Relaxed surfaces of Ba2Nd2Fe4O11 (Cmmm)

Miller indices refer to the conventional cell with roughly a = 8.1 Å, b = 15.8 Å, c = 4.0 Å. A slab's termination, or an adsorbate's site, needn't be the most stable one. Unless it was free, the lattice is the bulk crystal's, which may come from another functional.

A (110) slab (8 Ba, 16 Fe, 8 Nd and 44 O atoms), relaxed in r2SCAN+U with the first 34 atoms held:
76
Lattice="7.8108 0 0 -3.9054 8.7598 0 0 0 30.0208" pbc="T T F"
Fe 1.953 3.746 12.336
Fe 5.858 3.746 12.336
O 0 3.824 12.296
O 3.905 3.824 12.296
O -1.953 7.873 12.546
O 1.953 7.873 12.546
Nd 0 6.303 13.091
Nd 3.905 6.303 13.091
O 1.953 1.96 13.252
O 5.858 1.96 13.252
O -1.953 4.944 14.047
O 1.953 4.944 14.047
Fe 1.953 0.263 14.121
Fe 5.858 0.263 14.121
O 0 8.567 14.355
O 3.905 8.567 14.355
Ba 0 2.907 15.01
Ba 3.905 2.907 15.01
O 0 6.007 15.666
O 3.905 6.007 15.666
Fe -1.953 5.551 15.9
Fe 1.953 5.551 15.9
O 1.953 0.87 15.974
O 5.858 0.87 15.974
O 1.953 3.855 16.769
O 5.858 3.855 16.769
Nd 0 8.271 16.93
Nd 3.905 8.271 16.93
O -1.953 6.701 17.475
O 1.953 6.701 17.475
O 0 1.99 17.725
O 3.905 1.99 17.725
Fe 1.953 2.068 17.684
Fe 5.858 2.068 17.684
Ba 3.905 7.7 7.982
O 0 2.268 8.411
O 3.905 2.377 8.605
O -2.151 5.897 8.846
O 2.151 5.897 8.847
Fe 1.945 1.943 8.872
Fe 5.866 1.943 8.872
O 1.854 0.198 9.521
O 5.957 0.198 9.521
Nd 3.905 4.596 9.91
Nd 0 4.677 9.881
O 1.874 3.005 10.406
O 5.937 3.005 10.406
Fe -1.934 7.122 10.399
Fe 1.934 7.122 10.399
O 0 7.038 10.605
O 3.905 7.117 10.632
Ba 3.905 0.953 11.42
O -1.939 5.447 11.436
O 1.939 5.447 11.436
Ba 0 0.995 11.491
Ba 3.905 4.819 18.529
O 1.966 0.367 18.585
O 5.844 0.367 18.585
Ba 0 4.861 18.601
O 0 7.536 19.416
O 3.905 7.457 19.389
O 2.032 2.809 19.615
O 5.779 2.809 19.615
Fe -1.934 7.452 19.622
Fe 1.934 7.452 19.622
Nd 3.905 1.137 20.14
Nd 0 1.218 20.111
O -2.051 5.616 20.5
O 2.051 5.616 20.5
Fe 1.96 3.871 21.148
Fe 5.85 3.871 21.148
O -2.151 8.677 21.174
O 2.151 8.677 21.174
O 0 3.437 21.416
O 3.905 3.546 21.61
Ba 3.905 6.874 22.039

A (021) slab (16 Ba, 32 Fe, 16 Nd and 88 O atoms), relaxed in r2SCAN+U with the first 70 atoms held:
152
Lattice="9.591 0 0 -2.9355 14.5271 0 0 0 29.7671" pbc="T T F"
O 7.755 2.96 12.129
O -0.113 6.721 12.129
O 1.492 10.223 12.129
O 3.215 13.985 12.129
Fe 7.2 1.095 12.265
Fe -0.741 4.734 12.257
O 4.985 6.504 12.312
Fe 0.937 8.359 12.265
Fe 2.586 11.997 12.257
O -1.278 13.768 12.312
O 3.651 2.721 12.494
O 6.979 9.985 12.494
Nd 3.922 0.225 13.138
O 8.75 0.385 13.119
Nd 5.719 4.147 13.138
Nd 7.25 7.488 13.138
O 2.487 7.649 13.119
Nd -0.545 11.41 13.138
O 0.89 3.986 13.156
O 4.218 11.25 13.156
O 5.989 1.65 13.782
O -0.274 8.914 13.782
Fe 2.44 3.276 14.01
O 7.983 5.131 13.964
Fe 4.118 6.901 14.018
Fe 5.768 10.54 14.01
O 1.72 12.394 13.964
Fe -2.145 14.165 14.018
O 1.885 1.412 14.147
O 3.49 4.914 14.147
O 5.213 8.675 14.147
O 6.818 12.177 14.147
Ba 8.821 2.55 14.884
Ba 0.893 6.182 14.884
O 5.689 6.182 14.884
Ba 2.557 9.814 14.884
O -0.574 13.445 14.884
Ba 4.221 13.445 14.884
O 4.56 0.186 15.62
O 6.165 3.688 15.62
O 7.888 7.45 15.62
O -0.099 10.952 15.62
Fe 7.259 5.462 15.749
Fe 0.996 12.726 15.749
Fe 5.61 1.824 15.757
O 3.395 7.233 15.803
Fe -0.653 9.087 15.757
O -2.868 14.496 15.803
O 2.061 3.45 15.985
O 5.389 10.713 15.985
Nd 2.332 0.953 16.629
O 7.16 1.114 16.611
O -0.7 4.715 16.648
Nd 4.128 4.875 16.629
Nd 5.659 8.217 16.629
O 0.897 8.377 16.611
O 2.628 11.978 16.648
Nd -2.135 12.139 16.629
O 4.399 2.379 17.274
O -1.864 9.642 17.274
Fe 8.791 0.366 17.51
Fe 0.85 4.005 17.502
O 6.393 5.859 17.455
Fe 2.528 7.63 17.51
Fe 4.177 11.268 17.502
O 0.129 13.123 17.455
O 0.295 2.14 17.638
O 1.9 5.642 17.638
O 3.623 9.404 17.638
O 5.227 12.906 17.638
O 3.151 7.582 7.132
Ba 5.4 7.917 7.716
Ba -1.833 12.061 8.017
O 2.953 10.431 8.258
O 4.865 13.343 8.401
O -0.397 2.339 8.553
O 1.098 5.71 8.556
Fe 2.398 7.132 8.662
Fe 4.278 11.515 8.798
O 0.517 12.802 8.849
Fe 8.786 0.446 8.89
Fe 0.844 3.852 8.893
O 6.894 5.717 8.858
O -0.887 9.28 9.154
O 5.873 10.531 9.296
O 5.483 1.869 9.411
O -2.161 14.128 9.503
O 4.083 6.871 9.645
O 2.396 3.233 9.7
Nd 1.118 10.591 9.708
Nd 7.193 3.442 9.764
Nd -0.799 6.835 9.781
Nd 2.473 14.115 9.787
O 1.51 8.102 10.247
O 7.807 0.771 10.436
Fe 4.012 2.55 10.429
O -0.148 4.366 10.43
Fe 5.703 6.101 10.441
Fe 7.34 9.814 10.41
O 3.4 11.81 10.468
Fe -0.5 13.459 10.464
O 6.725 7.982 10.627
O -1.302 11.532 10.61
O 3.467 0.648 10.722
O 5.074 4.202 10.725
Ba 4.178 9 11.344
Ba 0.889 1.757 11.402
Ba 2.572 5.401 11.391
O 0.995 12.693 11.45
Ba 5.878 12.726 11.442
O 7.261 5.502 11.482
Ba 7.157 3.291 18.326
O 4.125 6.93 18.319
O -2.124 14.167 18.262
Ba -0.763 6.887 18.399
Ba 0.88 10.639 18.364
Ba 2.495 14.185 18.367
O 2.954 0.916 19.063
O 4.595 4.416 19.111
O -1.657 11.694 19.053
O 6.396 8.08 19.188
O 8.086 0.627 19.322
Fe 3.981 2.534 19.324
Fe 5.612 6.184 19.294
O 1.898 8.01 19.328
Fe 7.391 9.842 19.33
O 3.639 11.504 19.355
Fe -0.634 13.456 19.435
O 0.255 4.321 19.559
Nd 0.853 1.659 20.009
Nd 2.436 5.586 20.046
Nd 4.181 8.981 19.97
Nd 5.927 12.767 19.985
O 7.197 5.325 20.118
O 1.061 12.701 20.124
O 5.572 1.907 20.243
O -0.664 9.098 20.222
O 5.962 10.412 20.466
O 2.68 3.249 20.558
O -1.885 14.041 20.837
Fe 7.085 0.964 20.868
Fe 1.041 8.608 20.909
Fe 2.61 12.012 20.857
O 4.553 6.59 20.996
Fe 8.606 4.365 21.115
O 8.212 2.481 21.24
O 2.262 10.085 21.234
O 3.792 13.607 21.197
O 0.702 6.87 21.438
Ba 5.474 4.139 21.851
Ba 7.615 7.4 21.906
O 7.844 5.046 22.626

A (010) slab (8 Ba, 16 Fe, 8 Nd and 44 O atoms), relaxed in r2SCAN+U with the first 32 atoms held:
76
Lattice="7.8108 0 0 0 7.9895 0 0 0 29.4851" pbc="T T F"
O 1.953 0 11.839
O 5.858 0 11.839
Nd 0 1.838 11.839
Nd 3.905 1.838 11.839
Nd 0 6.152 11.839
Nd 3.905 6.152 11.839
O 0 3.995 13.277
O 3.905 3.995 13.277
O 1.953 2.069 13.484
O 5.858 2.069 13.484
O 1.953 5.921 13.484
O 5.858 5.921 13.484
O 0 0 13.683
O 3.905 0 13.683
Fe 1.953 0 13.771
Fe 5.858 0 13.771
Fe 1.953 3.995 13.789
Fe 5.858 3.995 13.789
Ba 0 1.997 15.737
Ba 3.905 1.997 15.737
O 1.953 3.995 15.696
O 5.858 3.995 15.696
Ba 0 5.992 15.737
Ba 3.905 5.992 15.737
O 1.953 0 15.778
O 5.858 0 15.778
Fe 1.953 0 17.685
Fe 5.858 0 17.685
Fe 1.953 3.995 17.703
Fe 5.858 3.995 17.703
O 0 3.995 17.791
O 3.905 3.995 17.791
O 1.953 0 7.901
O 5.858 0 7.901
O 1.953 3.995 7.938
O 5.858 3.995 7.937
Ba 0 1.96 8.054
Ba 3.905 1.96 8.054
Ba 0 6.029 8.054
Ba 3.905 6.029 8.054
Fe 1.953 3.995 9.829
Fe 5.858 3.995 9.829
Fe 1.953 0 9.872
Fe 5.858 0 9.872
O 0 0 10.012
O 3.905 0 10.012
O 1.953 2.066 10.172
O 5.858 2.066 10.172
O 1.953 5.923 10.172
O 5.858 5.923 10.172
O 0 3.995 10.359
O 3.905 3.995 10.359
O 1.953 1.937 18.005
O 5.858 1.937 18.005
O 1.953 6.053 18.005
O 5.858 6.053 18.005
O 0 0 18.128
O 3.905 0 18.128
Nd 0 2.155 19.663
Nd 3.905 2.155 19.663
O 1.953 3.995 19.657
O 5.858 3.995 19.657
Nd 0 5.834 19.663
Nd 3.905 5.834 19.663
O 0 0 20.878
O 3.905 0 20.878
O 1.953 1.871 21.229
O 5.858 1.871 21.228
O 1.953 6.119 21.229
O 5.858 6.119 21.228
Fe 1.953 0 21.382
Fe 5.858 0 21.382
Fe 1.953 3.995 21.524
Fe 5.858 3.995 21.524
O 0 3.995 21.551
O 3.905 3.995 21.551

A (201) slab (8 Ba, 16 Fe, 8 Nd and 44 O atoms), relaxed in r2SCAN+U with the first 30 atoms held:
76
Lattice="9.591 0 0 -3.0827 9.0821 0 0 0 26.9704" pbc="T T F"
Nd 4.079 5.692 11.977
O 5.52 1.082 12.089
Fe 3.971 2.193 12.089
Ba 7.181 3.329 12.089
Fe 0.8 4.465 12.089
O -0.75 5.575 12.089
Fe 7.21 6.744 12.089
Ba 0.844 7.87 12.089
O 5.64 7.87 12.089
Fe 4.069 8.995 12.089
Nd 0.692 0.966 12.2
O 2.921 1.251 13.435
O 0.246 3.168 13.435
O 8.018 0.971 13.485
O 4.349 3.601 13.485
O 2.012 5.276 13.485
O 6.115 5.709 13.535
O 3.44 7.626 13.535
O -1.657 7.905 13.485
Nd 5.669 7.911 14.77
O 0.722 1.007 14.881
Ba 5.517 1.007 14.881
Fe 8.742 2.132 14.881
O 7.111 3.301 14.881
Fe 5.561 4.412 14.881
Ba -0.82 5.548 14.881
Fe 2.391 6.684 14.881
O 0.841 7.794 14.881
Fe -0.791 8.964 14.881
Nd 2.282 3.185 14.993
Ba -0.652 5.295 7.709
O 0.058 2.602 7.995
O 1.759 5.077 8.037
O -2.051 7.463 8.089
O 2.976 1.023 8.331
O 4.383 5.869 8.848
O 6.978 3.416 8.935
Fe -0.756 8.481 8.983
Nd 2.025 3.004 9.122
O 0.886 7.541 9.236
Ba 5.305 0.877 9.263
Fe 2.394 6.281 9.292
Fe 8.527 2.398 9.373
Fe 5.54 4.515 9.413
Nd 5.751 7.725 9.54
O 8.053 0.822 10.331
O 4.598 3.428 10.602
O 3.324 7.668 10.615
O 0.095 3.07 10.75
O 6.283 5.68 10.718
O -1.733 8.204 10.696
O 2.098 5.066 10.785
O 2.579 1.658 10.973
O 3.782 7.219 15.998
O 4.263 3.81 16.185
O 6.266 5.807 16.221
O 8.094 0.673 16.274
O 0.078 3.196 16.252
O 3.037 1.208 16.355
O 1.763 5.449 16.369
O -1.692 8.055 16.64
Nd 0.61 1.152 17.43
Fe 0.822 4.362 17.557
Fe -2.166 6.479 17.597
O 5.475 1.336 17.734
Fe 3.967 2.595 17.678
Ba 1.056 8 17.708
Nd 4.336 5.872 17.849
Fe 7.117 0.395 17.988
O -0.617 5.46 18.035
O 1.978 3.008 18.122
O 3.385 7.854 18.639
O 8.412 1.414 18.882
O 4.602 3.8 18.933
O 6.303 6.275 18.975
Ba 7.013 3.582 19.261

A (151) slab (20 Ba, 40 Fe, 20 Nd and 110 O atoms), relaxed in r2SCAN+U with the first 72 atoms held:
190
Lattice="14.6289 0 0 4.0098 14.2679 0 0 0 27.4542" pbc="T T F"
O 2.009 3.634 11.609
O 11.329 10.767 11.609
Fe 4.721 0.109 11.688
Fe 14.04 7.243 11.688
O 9.522 3.861 11.894
O 4.213 10.995 11.894
Nd 12.026 4.397 12.025
O 4.69 4.559 12.01
O 14.404 5.356 12.023
Nd 6.716 11.531 12.025
O 14.009 11.693 12.01
O 9.094 12.49 12.023
Fe 9.934 1.851 12.283
Fe 4.625 8.985 12.283
O 12.203 6.945 12.471
O 6.894 14.079 12.471
Ba 2.559 6.279 12.562
Ba 11.878 13.413 12.562
O 7.543 5.614 12.652
O 16.862 12.748 12.652
Fe 15.121 3.573 12.84
Fe 9.812 10.707 12.84
O 10.652 0.068 13.101
O 5.737 0.865 13.114
Nd 13.03 1.027 13.098
O 5.342 7.202 13.101
O 15.056 7.999 13.114
Nd 7.72 8.161 13.098
O 0.905 1.563 13.23
O 10.224 8.697 13.23
Fe 5.706 5.316 13.435
Fe 15.025 12.45 13.435
O 8.417 1.791 13.514
O 3.108 8.925 13.514
Ba 3.649 2.617 13.727
O 10.964 2.617 13.727
O 5.654 9.751 13.727
Ba 12.969 9.751 13.727
O 13.511 3.444 13.94
O 8.201 10.578 13.94
Fe 10.912 7.053 14.019
Fe 5.603 14.187 14.019
O 6.394 3.671 14.225
O 15.714 10.805 14.225
O 1.562 4.37 14.341
O 10.881 11.503 14.341
Nd 8.898 4.207 14.356
O 11.276 5.166 14.353
Nd 3.589 11.341 14.356
O 5.966 12.3 14.353
Fe 6.806 1.661 14.614
Fe 16.126 8.795 14.614
O 9.076 6.755 14.802
O 18.395 13.889 14.802
Ba 14.06 6.089 14.893
Ba 8.75 13.223 14.893
O 4.415 5.424 14.983
O 13.734 12.558 14.983
Fe 11.994 3.384 15.171
Fe 6.684 10.518 15.171
O 2.609 0.675 15.445
Nd 9.902 0.837 15.429
O 2.215 7.012 15.432
O 11.928 7.809 15.445
Nd 4.592 7.971 15.429
O 11.534 14.146 15.432
O 12.406 1.373 15.56
O 7.096 8.507 15.56
O 5.289 1.601 15.845
Fe 2.578 5.126 15.766
O 14.609 8.735 15.845
Fe 11.898 12.26 15.766
Ba 18.39 14.155 8.007
O 7.611 1.735 8.17
O 16.871 8.898 8.211
O 13.909 6.061 8.485
O 8.523 13.256 8.486
O 2.275 0.313 8.603
Fe 6.933 3.434 8.553
Fe 16.284 10.636 8.557
O 12.141 1.137 8.668
Nd 4.336 1.388 8.699
O 11.766 7.431 8.729
O 6.696 8.381 8.722
Nd 13.732 8.501 8.701
O 14.587 2.157 8.983
O 9.255 9.335 9.005
O 2.464 2.968 9.102
Ba 10.142 3.043 9.055
Fe 12.227 5.776 9.133
Ba 4.904 10.082 9.069
O 11.802 10.098 9.078
Fe 6.864 12.938 9.116
O 5.191 3.639 9.181
O 14.561 10.802 9.225
O 17.292 11.997 9.401
Fe 7.746 0.361 9.459
Fe 2.45 7.492 9.462
O 12.621 4.031 9.599
O 7.93 4.637 9.597
O 7.289 11.272 9.65
Nd 15.135 4.415 9.665
O 2.907 5.687 9.743
Nd 9.771 11.517 9.668
O 12.258 12.841 9.762
Fe 7.803 9.026 9.947
Fe 13.062 2.012 9.954
Ba 5.824 6.416 10.142
O 5.325 12.83 10.212
Ba 15.006 13.561 10.214
O 6.085 0.411 10.298
Fe 3.569 3.91 10.329
O 10.733 5.639 10.309
O 15.427 7.512 10.318
Fe 12.853 11.002 10.329
O 8.97 1.16 10.693
O 3.645 8.283 10.704
Nd 10.814 8.357 10.671
O 13.85 0.215 10.824
Nd 1.541 1.295 10.802
O 3.938 1.735 10.931
O 8.516 7.356 10.89
O 13.304 8.896 10.941
Fe 8.881 5.487 11.013
Fe 18.163 12.603 11.041
O 11.612 1.973 11.173
O 6.293 9.131 11.205
O 14.044 2.782 11.389
O 8.694 9.949 11.399
Ba 16.048 9.951 11.548
Ba 6.771 2.861 11.559
Ba 15.199 2.417 15.906
Ba 9.847 9.507 15.895
O 7.925 2.42 16.055
O 17.203 9.587 16.065
O 10.325 3.238 16.249
O 5.006 10.395 16.282
Fe 7.737 6.881 16.441
Fe 17.094 14.033 16.413
O 3.314 3.473 16.513
O 12.68 10.634 16.524
O 8.103 5.012 16.564
O 17.398 12.153 16.63
O 12.973 4.085 16.75
Nd 15.077 11.073 16.653
Nd 5.804 4.011 16.783
O 7.649 11.208 16.761
Fe 3.766 1.367 17.125
O 15.82 4.856 17.136
O 5.885 6.73 17.145
Fe 13.05 8.458 17.126
O 10.533 11.957 17.157
Ba 5.623 13.075 17.24
O 15.303 13.807 17.242
Ba 10.794 5.952 17.312
Fe 8.815 3.343 17.507
Fe 3.556 10.356 17.501
O 13.712 6.681 17.712
O 8.37 13.795 17.692
Nd 6.847 0.852 17.787
O 9.329 1.096 17.804
Nd 16.112 7.953 17.79
O 8.688 7.731 17.858
O 3.997 8.338 17.855
Fe 14.168 4.877 17.992
Fe 8.873 12.007 17.995
O 13.955 0.371 18.054
O 2.058 1.566 18.229
Fe 4.391 6.592 18.321
O 11.427 8.73 18.273
Fe 13.764 13.698 18.338
O 4.816 2.27 18.377
Ba 11.714 2.287 18.385
O 7.363 3.034 18.449
Ba 6.477 9.326 18.399
O 14.154 9.4 18.353
O 16.66 10.212 18.472
O 9.922 3.988 18.732
O 4.852 4.937 18.725
Nd 2.886 3.868 18.753
Nd 12.282 10.981 18.755
O 4.478 11.231 18.786
Fe 14.964 1.732 18.897
Fe 9.685 8.934 18.901
O 14.343 12.056 18.851
O 2.71 6.307 18.969
O 12.105 13.381 18.969
O 14.376 3.47 19.243
O 9.007 10.634 19.284
Ba 16.867 12.481 19.447

A (170) slab (20 Ba, 40 Fe, 20 Nd and 110 O atoms), relaxed in r2SCAN+U with the first 68 atoms held:
190
Lattice="7.8108 0 0 -3.9054 29.0298 0 0 0 26.528" pbc="T T F"
Fe 1.953 6.121 11.403
Fe 5.858 6.121 11.403
O 0 22.702 11.431
O 3.905 22.702 11.431
O 0 6.098 11.488
O 3.905 6.098 11.488
O 1.953 14.356 11.615
O 5.858 14.356 11.615
Nd 0 28.707 11.612
Nd 3.905 28.707 11.612
Fe -1.953 22.564 11.924
Fe 1.953 22.564 11.924
O -1.953 24.502 12.148
O 1.953 24.502 12.148
O 1.953 8.037 12.235
O 5.858 8.037 12.235
Ba 0 16.269 12.191
Ba 3.905 16.269 12.191
Fe 1.953 9.974 12.458
Fe 5.858 9.974 12.458
Nd 0 3.832 12.77
Nd 3.905 3.832 12.77
O -1.953 18.182 12.767
O 1.953 18.182 12.767
O 0 26.441 12.895
O 3.905 26.441 12.895
O 0 9.837 12.952
O 3.905 9.837 12.952
Fe -1.953 26.417 12.98
Fe 1.953 26.417 12.98
O 1.953 5.602 13.264
O 5.858 5.602 13.264
O 1.953 11.748 13.269
O 5.858 11.748 13.269
Ba 0 20.117 13.264
Ba 3.905 20.117 13.264
O -1.953 28.487 13.259
O 1.953 28.487 13.259
Fe 1.953 13.817 13.548
Fe 5.858 13.817 13.548
O 0 1.368 13.576
O 3.905 1.368 13.576
O 0 13.794 13.633
O 3.905 13.794 13.633
Nd 0 7.373 13.758
Nd 3.905 7.373 13.758
O -1.953 22.052 13.761
O 1.953 22.052 13.761
Fe 1.953 1.231 14.07
Fe 5.858 1.231 14.07
O 1.953 3.168 14.293
O 5.858 3.168 14.293
Ba 0 23.965 14.337
Ba 3.905 23.965 14.337
O -1.953 15.733 14.38
O 1.953 15.733 14.38
Fe -1.953 17.67 14.604
Fe 1.953 17.67 14.604
Nd 0 11.528 14.916
Nd 3.905 11.528 14.916
O -1.953 25.878 14.913
O 1.953 25.878 14.913
O 0 5.107 15.04
O 3.905 5.107 15.04
Fe 1.953 5.084 15.125
Fe 5.858 5.084 15.125
O 0 17.533 15.097
O 3.905 17.533 15.097
Ba 3.905 1.102 8.081
O -1.954 21.854 8.327
O 1.954 21.854 8.327
Fe -1.947 23.697 8.34
Fe 1.947 23.697 8.34
O 2.12 2.867 8.518
O 5.691 2.867 8.518
O 0 10.79 8.522
O 3.906 10.782 8.52
O -1.949 18.925 8.715
O 1.949 18.925 8.715
Fe 1.953 11.195 8.803
Fe 5.857 11.195 8.803
Nd 0 17.48 8.821
Nd 3.905 17.483 8.821
O 0 23.576 8.765
O 3.905 23.588 8.766
O 0 27.564 9.014
Ba 0 4.623 9.068
Ba 3.905 4.78 9.104
O -1.943 25.413 9.05
O 1.943 25.413 9.05
O 1.955 12.978 9.224
O 5.856 12.978 9.224
O 0 15.198 9.316
O 3.905 15.201 9.314
Fe -1.958 27.458 9.319
Fe 1.958 27.458 9.319
Nd 0 21.192 9.426
Nd 3.905 21.201 9.432
O 3.905 27.409 9.365
O 1.935 6.631 9.488
O 5.876 6.631 9.488
Fe -1.953 14.796 9.746
Fe 1.953 14.796 9.746
Ba 0 8.414 10.002
Ba 3.905 8.449 10.028
O 2.003 0.27 10.074
O 5.807 0.27 10.074
O -1.954 16.802 10.18
O 1.954 16.802 10.18
Fe 1.913 2.251 10.268
Fe 5.898 2.251 10.268
O 1.957 10.437 10.586
O 5.854 10.437 10.586
Nd 0 25.195 10.614
Nd 3.905 25.205 10.586
O 0 18.807 10.718
O 3.905 18.812 10.714
O 3.905 2.069 10.81
Fe -1.952 18.802 10.801
Fe 1.952 18.802 10.801
O 0 2.095 10.858
O 1.944 4.013 11.15
O 5.867 4.013 11.15
Ba 0 12.402 11.115
Ba 3.905 12.41 11.125
O -1.95 20.762 11.107
O 1.95 20.762 11.107
O -1.842 26.927 11.116
O 1.842 26.927 11.116
O 1.944 7.192 15.378
O 5.867 7.192 15.378
O 2.064 13.308 15.412
O 5.747 13.308 15.412
O -1.956 19.472 15.421
O 1.956 19.472 15.421
Ba 0 27.825 15.403
Ba 3.905 27.833 15.413
O 0 9.11 15.67
O 3.905 9.136 15.718
Fe -1.953 21.433 15.727
Fe 1.953 21.433 15.727
O 0 21.423 15.813
O 3.905 21.428 15.81
O 1.957 0.768 15.942
O 5.854 0.768 15.942
Nd 0 15.03 15.942
Nd 3.905 15.039 15.914
Fe 1.913 8.954 16.26
Fe 5.898 8.954 16.26
O -1.952 23.432 16.348
O 1.952 23.432 16.348
Ba 0 2.791 16.526
Ba 3.905 2.756 16.5
O 2.003 10.935 16.454
O 5.807 10.935 16.454
Fe -1.952 25.438 16.782
Fe 1.952 25.438 16.782
O 1.935 4.574 17.04
O 5.876 4.574 17.04
Nd 0 19.033 17.096
Nd 3.905 19.042 17.102
O 0 12.825 17.163
Fe 1.947 12.776 17.209
Fe 5.863 12.776 17.209
O 0 25.034 17.214
O 3.905 25.036 17.212
O -1.951 27.257 17.304
O 1.951 27.257 17.304
Ba 3.905 6.425 17.424
Ba 0 6.582 17.46
O 3.905 12.671 17.514
O -1.962 14.822 17.478
O 1.962 14.822 17.478
Fe 1.953 0.01 17.725
Fe 5.858 0.01 17.725
Nd 0 22.752 17.707
Nd 3.905 22.754 17.707
O 0 16.647 17.762
O 3.905 16.659 17.763
O -1.956 21.31 17.813
O 1.957 21.31 17.813
O 0 0.415 18.006
O 3.905 0.423 18.008
O 2.12 8.337 18.01
O 5.691 8.337 18.01
Fe -1.958 16.538 18.188
Fe 1.958 16.538 18.188
O -1.951 18.38 18.201
O 1.951 18.38 18.201
Ba 3.905 10.103 18.447

A (310) slab (16 Ba, 32 Fe, 16 Nd and 88 O atoms), relaxed in r2SCAN+U with the first 54 atoms held:
152
Lattice="7.8108 0 0 -3.9054 23.7265 0 0 0 26.3006" pbc="T T F"
O 0 10.848 11.527
O 3.905 10.848 11.527
Fe 1.953 10.934 11.512
Fe 5.858 10.934 11.512
O -1.953 23.126 11.529
O 1.953 23.126 11.529
O 1.953 9.03 11.838
O 5.858 9.03 11.838
Ba 0 20.893 11.838
Ba 3.905 20.893 11.838
O 0 7.212 12.148
O 3.905 7.212 12.148
O -1.953 18.661 12.147
O 1.953 18.661 12.147
Fe 1.953 7.125 12.163
Fe 5.858 7.125 12.163
O 1.953 5.147 12.501
O 5.858 5.147 12.501
O -1.953 15.417 12.701
O 1.953 15.417 12.701
Nd 0 17.078 12.651
Nd 3.905 17.078 12.651
Fe 1.953 3.267 12.822
Fe 5.858 3.267 12.822
O 0 2.763 12.908
O 3.905 2.763 12.908
Ba 0 13.208 13.15
Ba 3.905 13.208 13.15
O 0 23.654 13.392
O 3.905 23.654 13.392
Fe -1.953 23.149 13.479
Fe 1.953 23.149 13.479
Nd 0 9.339 13.649
Nd 3.905 9.339 13.649
O 1.953 11 13.6
O 5.858 11 13.6
O -1.953 21.27 13.8
O 1.953 21.27 13.8
Fe -1.953 19.292 14.138
Fe 1.953 19.292 14.138
O 1.953 7.756 14.154
O 5.858 7.756 14.154
O 0 19.205 14.152
O 3.905 19.205 14.152
Ba 0 5.524 14.463
Ba 3.905 5.524 14.463
O -1.953 17.387 14.463
O 1.953 17.387 14.463
O 1.953 3.291 14.772
O 5.858 3.291 14.772
Fe -1.953 15.483 14.788
Fe 1.953 15.483 14.788
O 0 15.569 14.773
O 3.905 15.569 14.773
Ba 0 20.198 8.114
O 0 7.051 8.206
O 3.905 7.051 8.205
Fe 1.953 6.436 8.339
Fe 5.858 6.436 8.339
O -1.9 17.714 8.435
O 1.9 17.714 8.435
O 1.951 4.636 8.618
O 5.86 4.636 8.618
Nd 3.905 16.429 8.738
Nd 0 16.357 8.789
O -1.969 14.778 8.878
O 1.969 14.778 8.878
O 0 2.598 9.001
Fe 1.953 2.622 8.958
O 3.905 2.609 9.003
Fe 5.858 2.622 8.957
O 1.97 0.698 9.218
O 5.841 0.698 9.218
Ba 0 12.342 9.258
Ba 3.905 12.368 9.254
O 0 22.394 9.428
O 1.95 10.462 9.488
O 5.861 10.462 9.488
O 3.905 22.504 9.66
Fe -1.995 22.594 9.651
Fe 1.995 22.594 9.651
O -1.879 20.483 9.81
O 1.879 20.483 9.81
O 1.953 7.105 10.123
O 5.858 7.105 10.123
Nd 0 8.655 10.095
Nd 3.905 8.659 10.094
Fe -1.999 18.658 10.171
Fe 1.999 18.658 10.171
O 0 18.132 10.334
O 3.905 18.058 10.37
Ba 0 4.798 10.486
Ba 3.905 4.799 10.487
Fe -1.965 14.76 10.839
Fe 1.965 14.76 10.839
O 0 15.255 10.832
O 3.905 15.266 10.809
Nd 0 1.015 10.882
Nd 3.905 1.011 10.866
O 1.956 2.672 10.971
O 5.855 2.672 10.971
O -1.957 12.906 11.155
O 1.957 12.906 11.155
O -1.949 13.511 15.146
O 1.949 13.511 15.146
O 1.956 0.018 15.33
O 5.855 0.018 15.33
Nd 0 1.675 15.419
Nd 3.905 1.679 15.434
O 0 11.151 15.492
O 3.905 11.161 15.469
Fe 1.94 11.657 15.462
Fe 5.87 11.657 15.462
Ba 0 21.618 15.814
Ba 3.905 21.619 15.815
O 0 8.359 15.93
O 3.905 8.285 15.966
Fe 1.906 7.759 16.13
Fe 5.904 7.759 16.13
Nd 0 17.758 16.206
Nd 3.905 17.762 16.205
O -1.952 19.312 16.177
O 1.952 19.312 16.177
O 2.027 5.934 16.49
O 5.784 5.934 16.49
Fe 1.911 3.823 16.65
Fe 5.9 3.823 16.65
O 0 3.913 16.641
O -1.956 15.955 16.812
O 1.956 15.955 16.812
O 3.905 4.023 16.873
Ba 0 14.049 17.046
Ba 3.905 14.075 17.043
O 1.97 1.992 17.082
O 5.841 1.992 17.082
O 0 0.093 17.299
Fe 1.952 0.068 17.343
O 3.905 0.082 17.298
Fe 5.858 0.068 17.343
O 1.936 11.639 17.423
O 5.875 11.639 17.423
Nd 3.905 10.06 17.512
Nd 0 9.988 17.562
O -1.955 21.781 17.683
O 1.955 21.781 17.683
O 2.005 8.703 17.865
O 5.806 8.703 17.865
Fe -1.953 19.981 17.962
Fe 1.953 19.981 17.962
O 0 19.366 18.095
O 3.905 19.366 18.095
Ba 3.905 6.219 18.187
